Relaxed point defects in PrInO3 (Pnma)

Each is one defect in a periodic cell, named by the atoms that it adds and removes. Nearby atoms may have rearranged, and its site needn't be the most stable one. Unless it was free, the lattice is the bulk crystal's, which may come from another functional.

One O vacancy (In16O47Pr16, charge +2), loosely relaxed in r2SCAN:
79
Lattice="0 0 11.3531 -5.9579 -8.2049 5.6765 5.9579 -8.2049 5.6765" pbc="T T T"
Pr -0.339 -2.063 2.981
O 1.173 -3.625 3.924
O -1.797 -3.645 4.579
O -0.221 -6.217 4.976
Pr -2.574 -6.216 5.721
Pr 3.292 -6.16 5.74
In 0.033 -4.138 5.661
O 0.288 -2.049 6.291
O -4.127 -7.748 6.744
O 1.834 -7.743 6.765
O 1.834 -4.629 6.804
O -1.111 -4.736 7.347
O -1.147 -7.761 7.428
O 4.746 -7.696 7.387
O -2.692 -10.276 7.861
O 3.286 -10.228 8.008
Pr 0.41 -6.224 8.381
In -2.802 -4.156 8.394
In -2.979 -8.19 8.508
In 3 -8.153 8.553
Pr -0.319 -1.981 8.57
Pr -0.375 -10.217 8.68
O -3.338 -6.081 9.176
O 2.72 -6.11 9.229
O 1.149 -11.829 9.579
O -4.801 -8.67 9.592
O 1.161 -8.642 9.595
O 1.228 -3.475 9.656
O -1.869 -3.596 10.207
O -1.827 -11.836 10.266
O -1.845 -8.661 10.274
O 4.136 -8.617 10.317
O -0.307 -6.133 10.653
O -0.312 -14.357 10.768
Pr -3.352 -10.265 11.214
Pr 2.636 -10.257 11.182
In -0.005 -8.167 11.335
In 0.012 -4.091 11.312
In 0.006 -12.308 11.359
Pr -2.638 -6.106 11.41
Pr 3.325 -6.242 11.519
O 0.292 -10.245 11.916
O 0.242 -2.059 12.048
O 1.792 -4.65 12.449
O 1.79 -12.847 12.52
O 1.765 -7.722 12.507
O -4.178 -7.593 12.459
O -1.218 -4.618 13.027
O 4.789 -7.77 13.118
O -1.053 -12.644 13.223
O -1.099 -7.826 13.179
O 3.271 -10.323 13.458
O -2.783 -10.212 13.493
Pr 0.325 -14.424 14.02
Pr 0.344 -6.107 14.041
Pr -0.492 -10.148 14.125
In -2.963 -12.286 14.225
In 2.929 -8.301 14.217
In -3.016 -8.164 14.169
In 2.966 -4.126 14.187
O -3.297 -6.124 14.82
O 2.655 -6.225 14.858
O -4.835 -8.611 15.26
O 1.232 -9.071 15.376
O -1.65 -11.606 15.864
O 4.171 -8.738 15.907
O -1.871 -8.606 15.958
O -0.262 -14.256 16.317
Pr -3.345 -10.194 16.942
In 0.023 -16.361 17.028
In 0.017 -8.279 17.005
In 5.938 -8.227 17.037
Pr 2.726 -10.224 17.106
In -0.105 -12.285 17.165
O 0.324 -10.295 17.767
O 1.881 -12.614 17.918
O -1.233 -12.94 18.788
Pr 0.299 -14.428 19.865
In 2.959 -12.315 19.852

One O vacancy (In16O47Pr16, charge +1, atomic moments summing to 0.5 μB), relaxed in r2SCAN:
79
Lattice="0 0 11.3531 -5.9579 -8.2049 5.6765 5.9579 -8.2049 5.6765" pbc="T T T"
In -2.977 -4.11 2.845
Pr -0.346 -2.071 2.968
O 1.177 -3.621 3.936
O -1.792 -3.6 4.576
O -0.26 -6.179 4.991
Pr 3.319 -6.156 5.748
In 0.004 -4.119 5.681
Pr -2.6 -6.193 5.768
O 0.29 -2.053 6.334
O -4.147 -7.724 6.772
O 1.821 -7.711 6.77
O 1.816 -4.623 6.787
O -1.162 -7.727 7.42
O 4.748 -7.677 7.375
O -1.169 -4.663 7.402
O -2.693 -10.264 7.852
O 3.281 -10.239 7.929
Pr 0.371 -6.188 8.4
In -2.975 -8.204 8.521
In 2.987 -8.173 8.536
In -2.942 -4.113 8.484
Pr -0.361 -10.25 8.622
Pr -0.349 -2.028 8.606
O -3.304 -6.13 9.2
O 2.693 -6.133 9.214
O 1.167 -11.806 9.605
O -4.786 -8.716 9.616
O 1.163 -8.694 9.602
O 1.192 -3.544 9.634
O -1.832 -3.584 10.236
O -1.813 -11.834 10.251
O -1.822 -8.703 10.269
O 4.151 -8.669 10.276
O -0.298 -14.356 10.701
O -0.305 -6.149 10.671
Pr -3.348 -10.278 11.215
Pr 2.622 -10.244 11.206
In -0.002 -8.196 11.344
In 0.006 -4.1 11.337
In 0.005 -12.308 11.355
In -5.945 -8.188 11.358
Pr -2.628 -6.135 11.445
Pr 3.347 -6.188 11.487
O 0.293 -10.257 11.993
O 0.257 -2.053 12.04
O 1.807 -4.623 12.446
O 1.787 -12.857 12.489
O 1.793 -7.702 12.464
O -4.175 -7.622 12.471
O 4.783 -7.703 13.097
O -1.182 -4.619 13.069
O -1.112 -12.723 13.163
O -1.122 -7.781 13.155
O 3.266 -10.285 13.478
O -2.738 -10.229 13.493
Pr 0.339 -14.408 14.038
Pr 0.36 -6.13 14.065
In -2.982 -12.301 14.202
Pr -0.453 -10.196 14.214
In 2.955 -8.25 14.193
In -3.009 -8.182 14.186
In 2.984 -4.116 14.176
O 2.682 -6.186 14.848
O -3.282 -6.138 14.859
O 1.211 -8.889 15.334
O -4.803 -8.69 15.283
O -1.745 -11.69 15.877
O -1.843 -8.665 15.948
O 4.161 -8.726 15.91
O -0.279 -14.327 16.322
Pr -3.35 -10.228 16.934
In 0.002 -12.286 17.006
Pr 2.69 -10.221 17.035
In 0.013 -8.234 17.012
In 5.949 -8.212 17.019
O 0.323 -10.268 17.717
O 1.858 -12.723 18.053
O -1.171 -12.829 18.732
Pr 0.336 -14.358 19.784

One Pr vacancy (In16O48Pr15, charge -3), loosely relaxed in r2SCAN:
79
Lattice="0 0 11.3531 -5.9579 -8.2049 5.6765 5.9579 -8.2049 5.6765" pbc="T T T"
Pr -0.374 -2.049 2.947
O 1.139 -3.677 3.904
O -1.755 -3.537 4.521
O -0.353 -6.154 4.996
In -0.008 -4.097 5.68
Pr -2.635 -6.156 5.822
Pr 3.414 -6.155 5.876
O 0.303 -2.055 6.36
O -3.96 -7.928 6.558
O 1.757 -7.671 6.794
O 1.751 -4.645 6.803
O 4.636 -7.789 7.259
O -1.177 -7.719 7.422
O -1.179 -4.59 7.42
O -2.725 -10.244 7.849
O 3.243 -10.279 7.864
Pr 0.315 -6.156 8.41
In -2.971 -12.308 8.52
In 2.968 -12.319 8.528
In -3.092 -8.16 8.508
In 2.99 -8.193 8.515
Pr -0.403 -10.251 8.623
Pr -0.402 -2.057 8.622
O -3.087 -6.155 9.164
O 2.633 -6.155 9.206
O 1.158 -11.774 9.605
O 1.174 -8.72 9.619
O 1.181 -3.583 9.626
O -4.7 -8.908 9.702
O -1.774 -11.748 10.209
O 4.164 -8.714 10.247
O -1.808 -3.609 10.249
O -1.813 -8.695 10.255
O -0.262 -14.358 10.589
O -0.256 -6.153 10.701
Pr -3.3 -10.277 11.26
Pr 2.6 -10.285 11.253
In -5.923 -8.197 11.305
In 0.029 -16.353 11.386
In 0.027 -12.364 11.387
In 0.007 -8.205 11.357
Pr -2.611 -6.155 11.414
Pr 3.386 -6.155 11.421
In 0.007 -4.103 11.358
O 0.267 -10.243 12.034
O 0.267 -2.065 12.035
O 1.994 -12.586 12.239
O -4.112 -7.697 12.45
O 1.828 -7.683 12.446
O 1.825 -4.629 12.453
O -1.327 -12.725 12.934
O 4.806 -7.79 13.123
O -1.163 -7.682 13.097
O -1.167 -4.628 13.095
O 3.233 -10.268 13.525
O -2.716 -10.234 13.538
Pr 0.397 -6.155 14.102
In 2.866 -12.354 14.186
In -2.968 -12.321 14.192
In -2.988 -8.196 14.206
In 2.986 -8.206 14.194
Pr -0.375 -10.26 14.299
O -3.287 -6.156 14.898
O 2.722 -6.156 14.891
O -4.803 -8.736 15.277
O 1.136 -8.631 15.253
O 1.261 -11.604 15.382
O -1.791 -11.8 15.921
O -1.754 -8.777 15.874
O 4.182 -8.762 15.887
O -0.277 -14.359 16.716
Pr -3.357 -10.223 16.928
Pr 2.661 -10.233 16.939
In 0.035 -12.317 16.983
In -0.009 -8.212 17.033
O 0.304 -10.256 17.714
O 1.843 -12.822 18.129
O -1.154 -12.725 18.8
Pr 0.347 -14.361 19.643

One Pr vacancy (In16O48Pr15, charge -2, atomic moments summing to 0.9 μB), loosely relaxed in r2SCAN:
79
Lattice="0 0 11.3531 -5.9579 -8.2049 5.6765 5.9579 -8.2049 5.6765" pbc="T T T"
Pr -0.35 -2.098 2.975
O 1.158 -3.691 3.93
O -1.761 -3.559 4.529
O -0.314 -6.154 4.992
In -0.005 -8.202 5.701
Pr 3.317 -6.162 5.723
In -0.004 -4.107 5.699
Pr -2.617 -6.153 5.789
O 0.298 -2.065 6.358
O -3.962 -7.906 6.555
O 1.779 -7.669 6.807
O 1.776 -4.645 6.806
O 4.645 -7.602 7.263
O -1.174 -7.714 7.429
O -1.176 -4.595 7.426
O 3.291 -10.22 7.847
O -2.733 -10.234 7.861
Pr 0.293 -6.155 8.45
In -2.973 -12.283 8.509
In 2.97 -12.297 8.518
In 2.972 -8.169 8.543
In -3.094 -8.148 8.507
In 2.975 -4.144 8.537
Pr -0.407 -10.25 8.614
Pr -0.405 -2.057 8.613
O -3.077 -6.154 9.183
O 2.617 -6.156 9.264
O 1.171 -11.758 9.592
O 1.163 -8.727 9.624
O 1.171 -3.58 9.626
O -4.712 -8.899 9.689
O -1.806 -8.716 10.242
O 4.177 -8.729 10.228
O -1.8 -3.585 10.235
O -1.81 -11.819 10.276
O -0.277 -14.359 10.549
O -0.262 -6.153 10.745
Pr -3.318 -10.266 11.253
Pr 2.595 -10.294 11.255
In -5.93 -8.206 11.303
In 0.054 -16.323 11.356
In 0.049 -12.395 11.358
In -0.007 -8.234 11.359
Pr -2.614 -6.156 11.422
In -0.008 -4.074 11.358
Pr 3.369 -6.155 11.474
O 0.243 -10.297 12.047
O 0.244 -2.013 12.044
O 1.992 -12.607 12.236
O -4.093 -7.732 12.43
O 1.825 -7.73 12.43
O 1.82 -4.582 12.436
O -1.322 -12.928 12.931
O 4.82 -7.833 13.146
O -1.149 -7.717 13.114
O -1.155 -4.592 13.109
O -2.668 -10.292 13.521
O 3.228 -10.276 13.539
Pr 0.38 -6.152 14.083
In 2.864 -12.363 14.184
In -2.985 -8.218 14.194
In 2.984 -8.23 14.185
Pr -0.349 -10.208 14.332
O 2.719 -6.154 14.763
O -3.281 -6.156 14.86
O -4.79 -8.754 15.266
O 1.158 -8.618 15.285
O 1.25 -11.614 15.369
O -1.777 -11.785 15.897
O -1.761 -8.753 15.885
O 4.138 -8.677 15.966
O -0.284 -14.359 16.793
Pr -3.36 -10.218 16.93
Pr 2.641 -10.242 16.931
In 0.028 -12.308 16.978
O 0.299 -10.247 17.711
O 1.861 -12.786 18.11
O -1.141 -12.682 18.82
Pr 0.354 -14.36 19.6

One In vacancy (In15O48Pr16, charge -3), relaxed in r2SCAN:
79
Lattice="0 0 11.3531 -5.9579 -8.2049 5.6765 5.9579 -8.2049 5.6765" pbc="T T T"
Pr -0.353 -1.976 2.735
In 2.98 -4.103 2.838
O 1.156 -3.54 3.928
O -1.793 -3.578 4.564
O -0.3 -6.137 5.045
Pr -2.647 -6.174 5.741
In 0.003 -4.056 5.697
In 0.001 -0.002 5.676
Pr 3.53 -6.424 5.798
O 0.286 -2.043 6.462
O -3.958 -7.76 6.794
O 1.808 -7.783 6.808
O 1.834 -4.699 6.757
O -1.241 -4.711 7.353
O -1.053 -7.812 7.494
O 4.722 -7.821 7.581
O -2.711 -10.273 7.806
O 3.23 -10.269 7.895
Pr 0.38 -6.137 8.321
In -2.917 -8.207 8.547
In -2.978 -4.103 8.514
In 2.98 -4.103 8.514
Pr -0.363 -10.273 8.571
In 2.947 -8.2 8.618
Pr -0.402 -1.853 8.833
O -3.262 -6.154 9.203
O 2.615 -6.137 9.264
O 1.182 -11.784 9.638
O -4.821 -8.716 9.567
O 1.17 -3.522 9.565
O 1.165 -8.787 9.66
O -1.77 -11.677 10.196
O -1.794 -8.738 10.265
O -1.806 -3.592 10.253
O 4.049 -8.627 10.427
O -0.302 -6.17 10.593
O -0.235 -14.234 10.774
Pr -3.389 -10.246 11.224
Pr 2.62 -10.299 11.255
In 0.051 -4.174 11.31
In -0.05 -12.239 11.394
In 0.001 -8.206 11.352
Pr -2.618 -6.114 11.449
Pr 3.39 -6.167 11.481
O 0.237 -2.178 11.929
O 0.304 -10.243 12.111
O -4.049 -7.784 12.279
O 1.794 -7.672 12.441
O 1.808 -12.819 12.451
O 1.773 -4.733 12.509
O -1.163 -7.625 13.045
O -1.169 -12.891 13.14
O 4.823 -7.696 13.138
O -1.18 -4.628 13.066
O -2.614 -10.275 13.441
O 3.264 -10.257 13.501
Pr 0.405 -14.558 13.872
In -2.945 -8.212 14.087
Pr 0.365 -6.139 14.132
In 2.918 -8.205 14.158
In -2.978 -4.104 14.19
Pr -0.378 -10.276 14.383
O -3.227 -6.142 14.81
O 2.712 -6.138 14.899
O -4.719 -8.591 15.125
O 1.056 -8.602 15.212
O 1.242 -11.702 15.35
O -1.832 -11.714 15.947
O 3.96 -8.653 15.911
O -1.806 -8.629 15.897
O -0.285 -14.369 16.243
Pr -3.527 -9.989 16.907
In -0.002 -12.356 17.007
Pr 2.647 -10.24 16.964
In 0.001 -8.206 17.029
O 0.302 -10.276 17.66
O 1.795 -12.835 18.14
O -1.154 -12.872 18.776
Pr 0.356 -14.437 19.969

One In vacancy (In15O48Pr16, charge -2, atomic moments summing to 0.9 μB), loosely relaxed in r2SCAN:
79
Lattice="0 0 11.3531 -5.9579 -8.2049 5.6765 5.9579 -8.2049 5.6765" pbc="T T T"
Pr -0.347 -1.995 2.733
O 1.157 -3.542 3.932
O -1.79 -3.576 4.561
O -0.299 -6.138 5.052
Pr -2.656 -6.17 5.734
In 0.004 -4.057 5.7
In 0 -0.002 5.676
Pr 3.52 -6.401 5.782
O 0.285 -2.04 6.467
O -3.968 -7.777 6.792
O 1.811 -7.782 6.807
O 1.834 -4.697 6.761
O -1.245 -4.714 7.349
O -1.065 -7.816 7.489
O 4.725 -7.838 7.554
O -2.711 -10.273 7.814
O 3.226 -10.269 7.901
Pr 0.371 -6.141 8.321
In -2.978 -4.104 8.513
In 2.979 -4.104 8.514
Pr -0.363 -10.277 8.568
In -2.919 -8.214 8.55
In 2.941 -8.21 8.611
Pr -0.409 -1.865 8.839
O -3.265 -6.16 9.195
O 2.625 -6.143 9.247
O 1.181 -11.789 9.639
O -4.822 -8.707 9.567
O 1.18 -3.518 9.577
O 1.164 -8.787 9.662
O -1.769 -11.681 10.196
O -1.8 -3.592 10.248
O -1.795 -8.735 10.268
O 4.053 -8.619 10.411
O -0.299 -6.168 10.597
O -0.234 -14.243 10.776
Pr -3.385 -10.25 11.228
Pr 2.62 -10.299 11.253
In 0.047 -4.168 11.313
In -0.045 -12.244 11.391
In 0.001 -8.206 11.353
Pr 3.385 -6.163 11.477
Pr -2.618 -6.115 11.451
O 0.235 -2.168 11.925
O 0.301 -10.244 12.106
O -4.053 -7.792 12.296
O 1.795 -7.674 12.44
O 1.803 -12.82 12.455
O 1.771 -4.729 12.508
O -1.162 -7.625 13.044
O -1.179 -12.894 13.127
O 4.824 -7.705 13.139
O -1.179 -4.623 13.064
O -2.623 -10.269 13.459
O 3.267 -10.252 13.508
Pr 0.409 -14.545 13.868
In -2.938 -8.202 14.095
Pr 0.365 -6.134 14.136
In 2.92 -8.198 14.156
In -2.978 -4.103 14.19
In 2.98 -4.104 14.191
Pr -0.368 -10.271 14.383
O -3.222 -6.143 14.803
O 2.712 -6.139 14.891
O -4.722 -8.573 15.153
O 1.066 -8.598 15.217
O 1.247 -11.7 15.354
O -1.831 -11.716 15.942
O -1.81 -8.631 15.899
O 3.969 -8.636 15.914
O -0.283 -14.372 16.239
Pr -3.516 -10.015 16.922
In -0.001 -12.355 17.004
Pr 2.657 -10.243 16.969
In 0.001 -8.206 17.029
O 0.301 -10.275 17.652
O 1.793 -12.836 18.143
O -1.155 -12.869 18.772
Pr 0.35 -14.416 19.969

One interstitial O atom (In16O49Pr16, charge -2), loosely relaxed in r2SCAN:
81
Lattice="0 0 11.3531 -5.9579 -8.2049 5.6765 5.9579 -8.2049 5.6765" pbc="T T T"
Pr -0.333 -2.018 2.93
O 1.136 -3.606 3.928
O -1.81 -3.599 4.533
O -0.39 -6.188 5.013
In -0.212 -8.242 5.742
Pr -2.846 -5.963 5.673
In -0.019 -4.134 5.668
In -0.004 -0.045 5.677
Pr 3.347 -6.2 5.796
O -2.347 -8.108 6.191
O 0.258 -2.095 6.37
O 1.844 -7.79 6.669
O 1.787 -4.674 6.753
O -4.492 -7.261 7.004
O -1.264 -4.692 7.341
O 4.718 -7.625 7.412
O 3.31 -10.245 7.774
O -2.704 -10.265 7.933
O -0.654 -7.965 7.983
In -2.888 -8.093 8.348
Pr 0.398 -6.057 8.395
In 2.962 -8.213 8.489
In -2.946 -4.084 8.557
Pr -0.349 -10.199 8.719
Pr -0.364 -1.932 8.66
O -3.235 -6.105 9.205
O 2.711 -6.143 9.155
O 1.142 -3.565 9.535
O 1.235 -11.874 9.596
O -4.768 -8.699 9.597
O 1.363 -8.812 9.756
O -1.819 -11.774 10.243
O 4.201 -8.745 10.216
O -1.754 -3.45 10.232
O -1.901 -8.573 10.328
O -0.279 -14.325 10.588
O -0.252 -6.081 10.652
Pr -3.366 -10.201 11.13
In -0.031 -12.311 11.298
Pr 2.629 -10.273 11.261
In 0.02 -8.137 11.286
In 0.033 -4.029 11.339
In 0.038 -16.341 11.405
Pr 3.329 -6.116 11.432
Pr -2.598 -6.22 11.462
O 0.236 -10.212 11.823
O 0.404 -1.98 12.035
O 1.765 -12.529 12.483
O -4.145 -7.769 12.456
O 1.791 -7.654 12.485
O 1.786 -4.629 12.472
O -1.156 -7.619 13.007
O -1.158 -12.769 13.082
O -1.14 -4.576 13.058
O 4.823 -7.793 13.153
O -2.662 -10.306 13.348
O 3.231 -10.222 13.569
Pr -0.211 -10.334 14.114
In -2.893 -8.285 14.15
Pr 0.325 -6.152 14.108
In -2.956 -4.075 14.109
Pr 0.292 -14.276 14.216
In -2.99 -12.254 14.152
In 2.959 -8.166 14.215
In 2.973 -4.11 14.193
O -3.194 -6.185 14.726
O 2.65 -6.139 14.897
O 1.159 -11.846 15.33
O -4.711 -8.656 15.334
O 1.188 -8.736 15.324
O -1.532 -9.145 15.495
O -1.891 -12.017 16.006
O 4.178 -8.636 15.961
O -0.271 -14.394 16.511
Pr -3.173 -10.206 16.941
Pr 2.543 -10.143 16.891
In -0.019 -12.292 17.079
O 0.238 -10.292 17.769
O 1.803 -12.862 18.109
O -1.204 -12.884 18.784
Pr 0.417 -14.394 19.688

One interstitial O atom (In16O49Pr16, charge -1, atomic moments summing to 0.9 μB), loosely relaxed in r2SCAN:
81
Lattice="0 0 11.3531 -5.9579 -8.2049 5.6765 5.9579 -8.2049 5.6765" pbc="T T T"
Pr -0.324 -2.026 2.937
O 1.14 -3.619 3.929
O -1.825 -3.613 4.567
O -0.408 -6.2 5.028
In -0.142 -8.239 5.715
In -5.884 -8.149 5.708
Pr -2.808 -5.853 5.673
In 0.002 -4.13 5.678
In 0.01 -0.043 5.678
Pr 3.378 -6.206 5.788
O -2.671 -8.146 5.903
O 0.281 -2.092 6.359
O 1.846 -7.768 6.704
O 1.792 -4.69 6.76
O -4.384 -7.293 7.001
O 4.782 -7.636 7.417
O -1.217 -4.652 7.385
O 3.32 -10.242 7.789
O -0.849 -7.921 7.76
O -2.713 -10.246 7.882
In -2.935 -8.127 8.407
Pr 0.4 -6.12 8.399
In -2.979 -12.302 8.523
In 2.997 -8.208 8.494
In -2.943 -4.08 8.568
Pr -0.367 -1.972 8.636
Pr -0.365 -10.179 8.692
O 2.719 -6.156 9.159
O -3.24 -6.105 9.223
O 1.235 -11.813 9.61
O -4.749 -8.719 9.612
O 1.16 -3.583 9.563
O 1.291 -8.737 9.693
O -1.808 -11.748 10.235
O 4.199 -8.745 10.223
O -1.757 -3.447 10.239
O -1.857 -8.606 10.3
O -0.236 -14.323 10.613
O -0.276 -6.099 10.654
Pr -3.337 -10.196 11.194
In -0.026 -12.29 11.299
Pr 2.613 -10.241 11.257
In 0.019 -8.137 11.324
In 0.002 -4.057 11.342
Pr 3.355 -6.119 11.435
Pr -2.611 -6.23 11.483
O 0.249 -10.201 11.872
O 0.373 -1.993 12.038
O 1.819 -4.579 12.436
O 1.758 -12.537 12.504
O -4.123 -7.79 12.46
O 1.797 -7.637 12.481
O -1.162 -12.784 13.06
O 4.811 -7.769 13.122
O -1.155 -7.656 13.067
O -1.147 -4.6 13.07
O -2.645 -10.295 13.435
O 3.232 -10.217 13.557
In -2.982 -12.289 14.144
Pr 0.341 -6.151 14.117
Pr 0.311 -14.259 14.206
Pr -0.225 -10.322 14.153
In -2.916 -8.268 14.217
In 2.971 -8.163 14.207
O -3.216 -6.17 14.754
O 2.665 -6.13 14.891
O 1.171 -11.828 15.333
O -4.768 -8.684 15.284
O 1.186 -8.718 15.313
O -1.547 -9.115 15.637
O -1.833 -12.04 15.959
O 4.17 -8.608 15.969
O -0.241 -14.394 16.487
Pr -3.256 -10.388 16.911
Pr 2.576 -10.14 16.899
In 0.006 -12.289 17.083
O 0.277 -10.281 17.767
O 1.804 -12.874 18.128
O -1.194 -12.862 18.782
Pr 0.402 -14.4 19.696
In 2.994 -12.271 19.795

One interstitial Pr atom (In16O48Pr17, charge +3), loosely relaxed in r2SCAN:
81
Lattice="0 0 11.3531 -5.9579 -8.2049 5.6765 5.9579 -8.2049 5.6765" pbc="T T T"
In 2.954 -4.072 2.852
Pr -0.355 -2.128 2.987
O 1.252 -3.487 4.024
O -1.773 -3.771 4.648
O 0.09 -6.15 5.117
In 0.132 -4.001 5.729
Pr 3.145 -6.146 5.769
Pr -1.968 -6.152 6.038
O 0.304 -2.006 6.398
O -4.167 -7.673 6.728
O 1.812 -7.714 6.897
O 1.808 -4.583 6.901
O 4.751 -7.639 7.416
O -1.056 -7.709 7.496
O -1.059 -4.59 7.492
O -2.671 -10.198 7.822
O 3.276 -10.293 7.85
In -3 -8.191 8.506
Pr 0.492 -6.149 8.52
Pr -0.358 -10.252 8.638
In 3.001 -8.25 8.558
Pr -0.359 -2.065 8.637
O -3.275 -6.154 9.134
O 2.773 -6.153 9.24
O -4.847 -8.641 9.553
O 1.105 -12.014 9.688
O 1.22 -8.803 9.684
O 1.222 -3.509 9.686
O -1.852 -11.592 10.201
O 4.174 -8.872 10.212
O -1.812 -8.597 10.261
O -1.811 -3.715 10.256
O -0.705 -14.376 10.389
Pr 1.373 -14.369 10.728
O -0.196 -6.154 10.737
Pr 2.634 -10.363 11.258
Pr -3.346 -10.086 11.26
In 5.889 -8.266 11.299
In -0.276 -12.068 11.44
In 0.023 -8.207 11.366
Pr -2.56 -6.15 11.412
In 0.023 -4.1 11.367
Pr 3.219 -6.152 11.521
O 0.321 -10.212 12.097
O 0.319 -2.096 12.096
O 1.779 -12.853 12.41
O -4.162 -7.703 12.388
O 1.757 -7.693 12.523
O 1.75 -4.619 12.531
O 4.682 -7.741 13.01
O -1.214 -12.882 13.085
O -1.155 -7.725 13.096
O -1.162 -4.587 13.09
O 3.283 -10.31 13.495
O -2.682 -10.212 13.526
Pr 0.345 -6.153 14.071
Pr 0.297 -14.36 14.242
In -2.953 -12.259 14.235
In 2.954 -12.319 14.179
In -2.968 -8.203 14.154
In 2.956 -8.232 14.206
In -2.967 -4.1 14.156
Pr -0.355 -10.168 14.34
O -3.084 -6.153 14.728
O 2.646 -6.153 14.819
O 1.112 -11.866 15.227
O 1.252 -8.815 15.379
O -4.851 -8.509 15.365
O -1.78 -11.629 15.882
O 4.1 -8.934 15.873
O -1.778 -8.524 16.009
O -0.321 -14.355 16.53
Pr 2.611 -10.434 16.936
Pr -3.327 -10.141 16.936
In -0.071 -12.241 16.971
In 5.668 -8.448 17.111
In 0.135 -8.302 17.087
O 0.304 -10.298 17.751
O 1.792 -12.804 18.068
O -1.277 -12.765 18.684
Pr 0.244 -14.352 19.296

One interstitial Pr atom (In16O48Pr17, charge +2, atomic moments summing to 0.8 μB), loosely relaxed in r2SCAN:
81
Lattice="0 0 11.3531 -5.9579 -8.2049 5.6765 5.9579 -8.2049 5.6765" pbc="T T T"
In 2.954 -4.071 2.851
Pr -0.362 -2.133 2.997
O 1.248 -3.487 4.02
O -1.766 -3.773 4.644
O 0.071 -6.151 5.117
In 0.133 -4.009 5.731
Pr 3.167 -6.145 5.764
Pr -1.997 -6.148 6.052
O 0.307 -2.009 6.402
O -4.107 -7.662 6.736
O 1.821 -7.708 6.891
O 1.822 -4.584 6.891
O 4.754 -7.632 7.432
O -1.045 -7.7 7.505
O -1.043 -4.595 7.506
O 3.29 -10.285 7.827
O -2.662 -10.196 7.815
In -2.988 -8.188 8.517
Pr 0.5 -6.148 8.516
Pr -0.358 -10.253 8.643
In 3.004 -8.25 8.561
Pr -0.358 -2.067 8.637
O -3.276 -6.154 9.167
O 2.765 -6.154 9.257
O -4.852 -8.642 9.544
O 1.109 -11.998 9.667
O 1.221 -8.805 9.684
O 1.222 -3.509 9.686
O -1.87 -11.58 10.199
O 4.167 -8.889 10.221
O -0.731 -14.385 10.305
O -1.808 -8.601 10.27
O -1.808 -3.714 10.268
Pr 1.336 -14.373 10.741
O -0.196 -6.155 10.732
Pr 2.627 -10.39 11.261
Pr -3.355 -10.083 11.258
In 5.884 -8.268 11.296
In -0.289 -12.062 11.443
In 0.028 -8.206 11.368
Pr -2.552 -6.148 11.427
In 0.027 -4.102 11.372
Pr 3.221 -6.153 11.529
O 0.327 -10.205 12.106
O 0.33 -2.107 12.115
O 1.848 -12.851 12.406
O -4.162 -7.701 12.368
O 1.757 -7.686 12.528
O 1.75 -4.628 12.534
O 4.687 -7.738 13.009
O -1.21 -12.892 13.106
O -1.154 -7.725 13.103
O -1.163 -4.596 13.095
O 3.289 -10.309 13.49
O -2.67 -10.22 13.508
Pr 0.342 -6.155 14.083
Pr 0.313 -14.361 14.246
In -2.95 -12.26 14.239
In 2.966 -12.321 14.19
In -2.979 -8.207 14.153
In 2.959 -8.231 14.206
Pr -0.362 -10.16 14.342
O -3.145 -6.152 14.716
O 2.629 -6.151 14.825
O 1.106 -11.86 15.216
O 1.246 -8.809 15.375
O -4.843 -8.535 15.361
O -1.786 -11.609 15.89
O 4.086 -8.955 15.867
O -1.773 -8.521 16.005
O -0.333 -14.354 16.518
Pr 2.599 -10.439 16.933
Pr -3.332 -10.117 16.938
In -0.078 -12.236 16.964
In 5.651 -8.467 17.115
In 0.132 -8.293 17.089
O 0.304 -10.293 17.758
O 1.792 -12.798 18.039
O -1.279 -12.764 18.678
Pr 0.255 -14.344 19.286
In 2.981 -12.3 19.829

One interstitial In atom (In17O48Pr16, charge +3), loosely relaxed in r2SCAN:
81
Lattice="0 0 11.3531 -5.9579 -8.2049 5.6765 5.9579 -8.2049 5.6765" pbc="T T T"
Pr -0.272 -1.994 2.85
In -2.966 -4.089 2.852
In 2.94 -4.132 2.865
O 1.256 -3.413 4.059
O -1.652 -3.71 4.563
O -0.368 -6.351 4.791
In 0.366 -4.6 5.463
In -5.896 -8.15 5.754
Pr 3.388 -6.346 5.8
Pr -2.643 -6.086 5.773
In -1.255 -2.503 6.168
O 0.554 -1.838 6.68
O 1.825 -7.84 6.769
O -4.195 -7.53 6.844
O 1.842 -4.86 6.847
O -1.07 -4.481 7.223
O -1.199 -7.628 7.329
O 4.834 -7.793 7.539
O -2.798 -10.243 7.829
O 3.302 -10.253 7.942
Pr 0.347 -6.2 8.435
Pr -0.481 -10.29 8.54
In -3.002 -8.163 8.475
In 2.982 -4.163 8.521
In 2.989 -8.245 8.579
Pr -0.256 -1.969 8.984
O -3.206 -6.088 9.124
O 2.676 -6.252 9.252
O 1.101 -11.788 9.583
O 1.062 -8.695 9.562
O -4.802 -8.634 9.649
O 1.217 -3.647 9.66
O -1.833 -8.702 10.142
O -1.817 -11.795 10.207
O -1.807 -3.537 10.219
O 4.198 -8.991 10.486
O -0.287 -14.383 10.68
O -0.325 -6.112 10.678
Pr 2.058 -10.193 11.115
In -0.105 -12.37 11.348
Pr -3.22 -10.209 11.272
In -0.157 -8.14 11.29
In -5.856 -8.074 11.419
Pr -2.673 -6.032 11.434
In 0.008 -4.116 11.372
Pr 3.322 -6.155 11.511
O 0.295 -2.041 11.912
O -0.044 -10.234 11.979
O 1.856 -12.568 12.332
O 1.737 -7.804 12.398
O -4.163 -7.489 12.538
O 1.758 -4.674 12.518
O -1.305 -7.653 12.989
O -1.216 -12.916 13.072
O 4.751 -7.608 13.123
O -1.171 -4.579 13.091
O 3.354 -10.242 13.361
O -2.73 -10.293 13.564
Pr 0.323 -6.267 13.901
Pr 0.37 -14.318 14.145
In 2.974 -12.265 14.175
In -2.986 -8.179 14.199
In 2.982 -8.196 14.196
Pr -0.413 -10.31 14.33
O 2.57 -6.161 14.93
O -3.275 -6.098 14.892
O 1.133 -11.892 15.228
O 1.239 -8.846 15.269
O -4.674 -8.67 15.421
O -1.809 -11.87 15.915
O -1.758 -8.809 15.853
O 4.155 -8.682 15.988
O -0.33 -14.347 16.373
Pr -3.268 -10.298 16.895
In -0.014 -12.313 17.02
Pr 2.588 -10.257 17.01
In -0.002 -8.265 16.99
O 0.224 -10.28 17.659
O 1.827 -12.671 18.104
O -1.202 -12.757 18.772
Pr 0.358 -14.267 19.777
